Relaxed crystal structures

Ca2Al2O5 (Ima2), relaxed in r2SCAN:
{"group": "Ima2", "cell": {"a": 14.373, "b": 5.404, "c": 5.228}, "sites": [["Ca", "8c", 0.1073, 0.0245, 0.492], ["Al", "4a", 0, 0, -0.0017], ["Al", "4b", 0.25, 0.9255, 0.9492], ["O", "8c", 0.9896, 0.2523, 0.2474], ["O", "8c", 0.1412, 0.0562, 0.0129], ["O", "4b", 0.25, 0.8635, 0.6128]]}

Ca2GeO4 (I4/mmm), relaxed in r2SCAN:
{"group": "I4/mmm", "cell": {"a": 3.73, "c": 11.706}, "sites": [["Ca", "4e", 0, 0, 0.3543], ["Ge", "2a", 0, 0, 0], ["O", "4c", 0, 0.5, 0], ["O", "4e", 0, 0, 0.1614]]}

CaSiO3 (Pm-3m), relaxed in r2SCAN:
{"group": "Pm-3m", "cell": {"a": 3.571}, "sites": [["Ca", "1b", 0.5, 0.5, 0.5], ["Si", "1a", 0, 0, 0], ["O", "3d", 0.5, 0, 0]]}

Ca2NiO4 (I4/mmm), relaxed in r2SCAN:
{"group": "I4/mmm", "cell": {"a": 3.68, "c": 11.654}, "sites": [["Ca", "4e", 0, 0, 0.3579], ["Ni", "2a", 0, 0, 0], ["O", "4c", 0, 0.5, 0], ["O", "4e", 0, 0, 0.162]]}

Ca2Al2O5 (Pmc21), relaxed in r2SCAN:
{"group": "Pmc2_1", "cell": {"a": 7.335, "b": 5.345, "c": 5.206}, "sites": [["Ca", "4c", 0.2144, 0.2738, 0.492], ["Al", "2a", 0, 0.2478, -0.0015], ["Al", "2b", 0.5, 0.1688, 0.9436], ["O", "2a", 0, 0.5059, 0.2445], ["O", "2a", 0, 0.0026, 0.2515], ["O", "4c", 0.2828, 0.2874, 0.0117], ["O", "2b", 0.5, 0.1274, 0.6016]]}
